Relaxed structures from a DFT study of CH2CHCHNC adsorbed on Ni-terminated δ-Ni2Si(100) (axes b < a < c)

They can include metastable forms and reference structures, such as a clean host or a free molecule. Learned potentials proposed many of the starting structures, and made any amorphous part.

A slab (C4H4NNi48Si24), relaxed in rev-vdW-DF2 with the first 32 atoms held:
81
Lattice="10.2355 0 0 -0.551 10.2207 0 0 0 22.5" pbc="T T F"
Ni 0.311 1.679 6
Ni 7.85 4.234 6
Ni 5.154 6.789 6
Ni 2.457 9.344 6
Ni 4.737 0.949 6.646
Ni 2.041 3.504 6.646
Ni 9.58 6.059 6.646
Ni 6.883 8.614 6.646
Si 9.008 0.055 6.872
Si 6.311 2.61 6.872
Si 3.615 5.165 6.872
Si 0.918 7.72 6.872
Si 2.542 1.332 7.232
Si -0.155 3.887 7.232
Si 7.384 6.443 7.232
Si 4.687 8.998 7.232
Ni 8.507 2.226 7.459
Ni 5.81 4.782 7.459
Ni 3.114 7.337 7.459
Ni 0.417 9.892 7.459
Ni 6.777 0.401 8.104
Ni 4.081 2.956 8.104
Ni 1.384 5.511 8.104
Ni 8.923 8.067 8.104
Ni 0.762 2.154 8.508
Ni 8.3 4.709 8.508
Ni 5.604 7.264 8.508
Ni 2.907 9.819 8.508
Ni 9.268 0.329 9.154
Ni 6.571 2.884 9.154
Ni 3.874 5.439 9.154
Ni 1.178 7.994 9.154
Si 4.985 1.228 9.304
Si 2.292 3.781 9.35
Si 9.85 6.32 9.33
Si 7.141 8.883 9.305
Si 8.745 2.477 9.728
Si 6.045 5.029 9.792
Si 3.353 7.578 9.785
Si 0.646 10.13 9.794
Ni 2.763 1.582 9.925
Ni 0.076 4.128 9.945
Ni 7.626 6.686 9.911
Ni 4.934 9.267 9.898
Ni 4.47 3.429 10.521
Ni 1.816 5.949 10.534
Ni 7.226 0.902 10.632
Ni 9.358 8.454 10.564
Ni 5.22 6.87 11.048
Ni 2.522 9.376 11.043
Ni 0.255 1.709 11.068
Ni 7.885 4.159 11.089
Ni 4.719 0.939 11.519
Ni 6.865 8.634 11.527
Ni 1.998 3.456 11.582
Ni 9.544 6.015 11.556
Si 8.436 10.211 12.015
Si 6.25 2.594 12.073
Ni 5.764 4.795 12.211
Si 7.383 6.425 12.226
Ni 3.113 7.297 12.222
Si 0.875 7.626 12.218
Si 4.677 9.008 12.228
Ni 0.424 9.851 12.199
Si 2.527 1.307 12.261
Si -0.196 3.841 12.273
Si 3.517 5.071 12.289
Ni 8.466 2.14 12.599
Ni 4.065 2.903 12.863
Ni 1.328 5.461 12.886
Ni 6.657 0.421 13.034
Ni 8.909 8.024 12.959
C 8.162 8.585 14.491
C 8.379 1.882 14.616
H 9.268 1.283 14.849
C 7.103 1.258 14.896
H 8.449 2.922 14.955
C 6.29 10.096 15.042
H 6.259 1.917 15.123
N 7.328 9.166 15.118
H 5.356 9.777 15.507

A slab (C4H4NNi48Si24), relaxed in rev-vdW-DF2 with the first 32 atoms held:
81
Lattice="10.2355 0 0 -0.551 10.2207 0 0 0 22.5" pbc="T T F"
Ni 0.311 1.679 6
Ni 7.85 4.234 6
Ni 5.154 6.789 6
Ni 2.457 9.344 6
Ni 4.737 0.949 6.646
Ni 2.041 3.504 6.646
Ni 9.58 6.059 6.646
Ni 6.883 8.614 6.646
Si 9.008 0.055 6.872
Si 6.311 2.61 6.872
Si 3.615 5.165 6.872
Si 0.918 7.72 6.872
Si 2.542 1.332 7.232
Si -0.155 3.887 7.232
Si 7.384 6.443 7.232
Si 4.687 8.998 7.232
Ni 8.507 2.226 7.459
Ni 5.81 4.782 7.459
Ni 3.114 7.337 7.459
Ni 0.417 9.892 7.459
Ni 6.777 0.401 8.104
Ni 4.081 2.956 8.104
Ni 1.384 5.511 8.104
Ni 8.923 8.067 8.104
Ni 0.762 2.154 8.508
Ni 8.3 4.709 8.508
Ni 5.604 7.264 8.508
Ni 2.907 9.819 8.508
Ni 9.268 0.329 9.154
Ni 6.571 2.884 9.154
Ni 3.874 5.439 9.154
Ni 1.178 7.994 9.154
Si 4.995 1.218 9.306
Si 2.288 3.783 9.304
Si 9.831 6.336 9.35
Si 7.153 8.875 9.331
Si 6.049 5.032 9.729
Si 8.736 2.464 9.793
Si 3.348 7.585 9.792
Si 0.656 10.133 9.785
Ni 2.788 1.602 9.899
Ni 0.067 4.138 9.925
Ni 7.615 6.683 9.945
Ni 4.929 9.242 9.912
Ni 1.774 5.984 10.521
Ni 9.355 8.505 10.534
Ni 7.213 0.788 10.564
Ni 4.53 3.459 10.633
Ni 0.378 1.712 11.043
Ni 2.524 9.427 11.048
Ni 7.796 4.265 11.066
Ni 5.188 6.716 11.088
Ni 4.719 0.969 11.528
Ni 2.023 3.495 11.519
Ni 9.538 6.012 11.582
Ni 6.848 8.572 11.557
Si 6.291 2.547 12.013
Si 3.555 5.15 12.073
Si 2.532 1.344 12.23
Ni 8.514 2.187 12.198
Ni 3.068 7.351 12.211
Si 4.686 8.981 12.227
Ni 0.417 9.853 12.222
Si 8.415 10.182 12.22
Si -0.168 3.863 12.261
Si 7.345 6.398 12.272
Si 0.821 7.627 12.289
Ni 5.773 4.697 12.595
Ni 1.369 5.459 12.863
Ni 8.868 8.017 12.887
Ni 6.763 0.361 12.96
Ni 3.962 2.98 13.035
C 6.02 0.929 14.492
C 5.71 4.448 14.613
H 6.596 3.843 14.841
C 4.43 3.833 14.892
C 4.158 2.452 15.042
H 5.789 5.487 14.954
N 5.19 1.515 15.118
H 3.591 4.498 15.119
H 3.225 2.143 15.516

A slab (C4H4NNi48Si24), relaxed in rev-vdW-DF2 with the first 32 atoms held:
81
Lattice="10.2355 0 0 -0.551 10.2207 0 0 0 22.5" pbc="T T F"
Ni 0.311 1.679 6
Ni 7.85 4.234 6
Ni 5.154 6.789 6
Ni 2.457 9.344 6
Ni 4.737 0.949 6.646
Ni 2.041 3.504 6.646
Ni 9.58 6.059 6.646
Ni 6.883 8.614 6.646
Si 9.008 0.055 6.872
Si 6.311 2.61 6.872
Si 3.615 5.165 6.872
Si 0.918 7.72 6.872
Si 2.542 1.332 7.232
Si -0.155 3.887 7.232
Si 7.384 6.443 7.232
Si 4.687 8.998 7.232
Ni 8.507 2.226 7.459
Ni 5.81 4.782 7.459
Ni 3.114 7.337 7.459
Ni 0.417 9.892 7.459
Ni 6.777 0.401 8.104
Ni 4.081 2.956 8.104
Ni 1.384 5.511 8.104
Ni 8.923 8.067 8.104
Ni 0.762 2.154 8.508
Ni 8.3 4.709 8.508
Ni 5.604 7.264 8.508
Ni 2.907 9.819 8.508
Ni 9.268 0.329 9.154
Ni 6.571 2.884 9.154
Ni 3.874 5.439 9.154
Ni 1.178 7.994 9.154
Si 5.004 1.216 9.327
Si 2.289 3.779 9.326
Si 9.834 6.327 9.331
Si 7.138 8.887 9.353
Si 8.737 2.465 9.771
Si 6.043 5.01 9.793
Si 3.342 7.574 9.783
Si 0.639 10.145 9.789
Ni 2.785 1.584 9.898
Ni 7.62 6.692 9.919
Ni 4.913 9.236 9.928
Ni 0.078 4.139 9.952
Ni 7.179 0.808 10.513
Ni 9.341 8.509 10.533
Ni 4.48 3.38 10.577
Ni 1.794 5.965 10.588
Ni 0.382 1.77 11.039
Ni 5.218 6.832 11.025
Ni 2.49 9.4 11.038
Ni 7.92 4.285 11.052
Ni 4.717 0.946 11.556
Ni 2.007 3.537 11.565
Ni 9.597 6.026 11.569
Ni 6.869 8.586 11.592
Ni 8.468 2.153 12.115
Si 3.58 5.123 12.103
Si 2.528 1.349 12.213
Si 6.26 2.553 12.229
Ni 5.808 4.769 12.213
Ni 3.139 7.354 12.209
Si 0.875 7.721 12.15
Ni 0.38 9.913 12.221
Si 7.414 6.414 12.253
Si 4.687 9.017 12.262
Si 8.381 10.186 12.319
Si -0.182 3.857 12.367
Ni 6.74 0.385 12.896
Ni 8.922 8.023 12.887
Ni 4.06 2.921 12.977
Ni 1.414 5.658 13.002
C -0.16 3.777 14.345
C 3.385 3.51 14.522
H 0.454 2.906 14.618
H 9.051 3.657 14.725
C 0.447 5.078 14.74
C 1.796 5.298 15.048
H -0.236 5.9 14.963
N 2.706 4.243 15.183
H 2.094 6.221 15.55

A slab (C4H4NNi48Si24), relaxed in rev-vdW-DF2 with the first 32 atoms held:
81
Lattice="10.2355 0 0 -0.551 10.2207 0 0 0 22.5" pbc="T T F"
Ni 0.311 1.679 6
Ni 7.85 4.234 6
Ni 5.154 6.789 6
Ni 2.457 9.344 6
Ni 4.737 0.949 6.646
Ni 2.041 3.504 6.646
Ni 9.58 6.059 6.646
Ni 6.883 8.614 6.646
Si 9.008 0.055 6.872
Si 6.311 2.61 6.872
Si 3.615 5.165 6.872
Si 0.918 7.72 6.872
Si 2.542 1.332 7.232
Si -0.155 3.887 7.232
Si 7.384 6.443 7.232
Si 4.687 8.998 7.232
Ni 8.507 2.226 7.459
Ni 5.81 4.782 7.459
Ni 3.114 7.337 7.459
Ni 0.417 9.892 7.459
Ni 6.777 0.401 8.104
Ni 4.081 2.956 8.104
Ni 1.384 5.511 8.104
Ni 8.923 8.067 8.104
Ni 0.762 2.154 8.508
Ni 8.3 4.709 8.508
Ni 5.604 7.264 8.508
Ni 2.907 9.819 8.508
Ni 9.268 0.329 9.154
Ni 6.571 2.884 9.154
Ni 3.874 5.439 9.154
Ni 1.178 7.994 9.154
Si 4.985 1.209 9.279
Si 2.287 3.786 9.329
Si 9.837 6.332 9.366
Si 7.15 8.877 9.354
Si 8.748 2.483 9.745
Si 6.061 5.048 9.727
Si 3.354 7.585 9.798
Si 0.653 10.139 9.791
Ni 2.781 1.598 9.906
Ni 0.078 4.135 9.948
Ni 4.933 9.248 9.928
Ni 7.621 6.692 9.96
Ni 1.79 5.977 10.528
Ni 9.362 8.49 10.527
Ni 7.292 0.813 10.593
Ni 4.496 3.5 10.574
Ni 7.829 4.245 11.048
Ni 2.525 9.426 11.046
Ni 0.269 1.701 11.06
Ni 5.194 6.692 11.107
Ni 4.73 0.98 11.503
Ni 2.026 3.457 11.563
Ni 9.532 6.008 11.601
Ni 6.811 8.59 11.593
Si 6.318 2.599 11.76
Si 3.544 5.133 12.145
Si 8.403 10.185 12.142
Si 2.5 1.307 12.23
Ni 3.069 7.35 12.216
Ni 0.403 9.838 12.213
Si -0.168 3.849 12.267
Si 7.338 6.412 12.301
Si 0.823 7.617 12.307
Si 4.658 9.028 12.269
Ni 8.47 2.193 12.493
Ni 5.797 4.716 12.613
Ni 1.365 5.449 12.879
Ni 8.858 8.03 12.873
Ni 6.699 0.455 12.994
Ni 3.996 2.933 12.972
C 5.578 3.615 14.045
C 8.316 2.282 14.513
N 5.361 2.53 14.606
H 7.937 3.3 14.67
C 7.404 1.205 14.823
C 5.987 1.301 14.812
H 9.334 2.134 14.889
H 7.815 0.284 15.252
H 5.375 0.558 15.319

A slab (C4H4NNi48Si24), relaxed in rev-vdW-DF2 with the first 32 atoms held:
81
Lattice="10.2355 0 0 -0.551 10.2207 0 0 0 22.5" pbc="T T F"
Ni 0.311 1.679 6
Ni 7.85 4.234 6
Ni 5.154 6.789 6
Ni 2.457 9.344 6
Ni 4.737 0.949 6.646
Ni 2.041 3.504 6.646
Ni 9.58 6.059 6.646
Ni 6.883 8.614 6.646
Si 9.008 0.055 6.872
Si 6.311 2.61 6.872
Si 3.615 5.165 6.872
Si 0.918 7.72 6.872
Si 2.542 1.332 7.232
Si -0.155 3.887 7.232
Si 7.384 6.443 7.232
Si 4.687 8.998 7.232
Ni 8.507 2.226 7.459
Ni 5.81 4.782 7.459
Ni 3.114 7.337 7.459
Ni 0.417 9.892 7.459
Ni 6.777 0.401 8.104
Ni 4.081 2.956 8.104
Ni 1.384 5.511 8.104
Ni 8.923 8.067 8.104
Ni 0.762 2.154 8.508
Ni 8.3 4.709 8.508
Ni 5.604 7.264 8.508
Ni 2.907 9.819 8.508
Ni 9.268 0.329 9.154
Ni 6.571 2.884 9.154
Ni 3.874 5.439 9.154
Ni 1.178 7.994 9.154
Si 4.997 1.215 9.307
Si 2.289 3.785 9.311
Si 9.833 6.335 9.343
Si 7.149 8.878 9.328
Si 8.74 2.461 9.786
Si 6.032 5.019 9.787
Si 3.341 7.583 9.789
Si 0.646 10.13 9.782
Ni 2.78 1.59 9.885
Ni 0.073 4.14 9.923
Ni 7.614 6.688 9.933
Ni 4.926 9.239 9.915
Ni 1.794 5.975 10.53
Ni 9.356 8.505 10.537
Ni 7.211 0.807 10.564
Ni 4.468 3.408 10.595
Ni 0.366 1.719 11.05
Ni 7.879 4.268 11.045
Ni 2.504 9.402 11.05
Ni 5.182 6.809 11.066
Ni 4.724 0.94 11.53
Ni 2.022 3.501 11.534
Ni 9.551 6.039 11.575
Ni 6.856 8.602 11.559
Si 6.278 2.547 11.989
Si 2.533 1.334 12.184
Ni 8.509 2.201 12.225
Si 3.544 5.13 12.164
Ni 3.078 7.339 12.233
Si 4.684 8.995 12.243
Ni 0.407 9.867 12.228
Si 8.409 10.197 12.219
Si -0.165 3.879 12.256
Ni 5.778 4.735 12.265
Si 7.353 6.424 12.258
Si 0.837 7.649 12.286
Ni 1.356 5.477 12.877
Ni 8.875 8.027 12.892
Ni 6.767 0.391 12.981
Ni 3.992 2.923 13.024
C 6.462 1.166 14.561
C 3.216 2.014 14.679
H 3.669 1.031 14.841
H 2.133 2.048 14.824
C 3.951 3.172 15.089
N 6.109 2.101 15.232
C 5.332 3.203 15.338
H 3.413 4.098 15.307
H 5.809 4.108 15.72
